Relaxed point defects in Al7BN8 (Cm)

Each is one defect in a periodic cell, named by the atoms that it adds and removes. Nearby atoms may have rearranged, and its site needn't be the most stable one. Unless it was free, the lattice is the bulk crystal's, which may come from another functional.

One interstitial Fe atom (Al42B6FeN48, charge +3, atomic moments summing to 2.8 μB), loosely relaxed in r2SCAN:
97
Lattice="9.7652 0 0.0056 4.8826 -9.1364 0.0028 -0.0178 0 -10.5572" pbc="T T T"
N 3.086 -0.024 -10.55
Al 5.002 -6.145 -10.549
Al 9.707 -0.032 -10.538
N 8.06 -3.04 -10.425
Al 2.584 -1.621 -9.84
Al 2.553 -4.656 -9.713
Al 7.348 -4.648 -9.727
N 10.456 -4.626 -9.707
N 5.374 -1.568 -9.672
Al 7.201 -1.495 -9.705
N 5.486 -7.686 -9.617
Al 7.354 -7.675 -9.64
N 10.333 -7.601 -9.626
Al 12.228 -7.599 -9.644
N 5.48 -4.569 -9.639
N 10.331 -1.583 -9.582
Fe 8.92 -2.823 -8.48
N 8.174 -4.646 -8.042
N 2.954 -1.785 -8.024
Al 4.927 -7.561 -7.864
Al 10.059 -4.809 -7.914
Al 4.943 -4.595 -7.863
Al 4.825 -1.546 -7.892
Al 9.817 -7.67 -7.847
N 12.8 -7.542 -7.795
N 3.021 -4.844 -7.828
Al 1.117 -1.39 -7.807
N 7.908 -7.698 -7.73
N 7.635 -1.673 -7.74
N 10.375 -3.08 -7.09
Al 12.197 -9.108 -6.958
N 10.646 -6.222 -6.969
B 12.256 -6.2 -6.978
N 5.571 -6.059 -6.999
Al 7.413 -5.989 -6.986
Al 2.548 -3.277 -7.002
N 5.599 -3.033 -6.96
N 5.458 -0.056 -7.007
N 5.799 -8.963 -6.913
B 7.264 -8.624 -6.704
B 7.044 -2.691 -6.738
N 7.854 -9.033 -5.373
N 12.761 -6.106 -5.404
N 7.77 -2.973 -5.412
Al 9.754 -9.115 -5.261
Al 4.886 -6.08 -5.27
N 7.999 -6.037 -5.25
N 3.066 -3.045 -5.281
Al 9.695 -3.024 -5.324
Al 4.944 -9.1 -5.221
N 12.852 -9.129 -5.25
Al 9.874 -6.102 -5.249
Al 4.926 -3.044 -5.192
N 10.37 -7.63 -4.352
Al 2.465 -4.556 -4.383
N 5.476 -4.581 -4.35
N 10.343 -4.521 -4.422
Al 2.454 -1.534 -4.395
N 10.342 -1.535 -4.414
N 5.476 -7.573 -4.331
Al 12.246 -7.63 -4.35
Al 7.349 -7.501 -4.302
Al 7.338 -4.563 -4.347
N 5.444 -1.485 -4.348
Al 7.32 -1.44 -4.306
Al 4.932 -7.641 -2.557
Al 9.833 -7.612 -2.583
Al 4.959 -4.581 -2.576
Al 9.824 -4.602 -2.635
N 3.038 -4.47 -2.572
N 3.023 -1.656 -2.564
Al 4.935 -1.539 -2.568
Al 9.829 -1.512 -2.617
N 12.787 -7.771 -2.515
N 7.914 -7.486 -2.511
N 7.92 -4.681 -2.511
N 7.915 -1.401 -2.498
B 2.476 -3.101 -1.822
N 10.6 -3.06 -1.841
B 12.202 -9.129 -1.724
N 5.707 -6.111 -1.735
B 7.33 -6.136 -1.721
N 10.425 -6.093 -1.745
Al 12.263 -6.114 -1.724
N 5.567 -3.057 -1.719
Al 7.403 -3.046 -1.696
N 0.639 -0.031 -1.699
Al 2.479 -0.005 -1.733
N 5.692 -0.005 -1.739
N 2.984 -3.133 -0.26
N 7.862 -6.146 -0.166
Al 10.031 -3.115 -0.119
N 7.832 -0.016 -0.109
Al 9.857 -9.128 -0.005
N 12.924 -6.153 -0.006
Al 9.763 -6.121 -0.039
Al 4.875 -3.096 -0.041
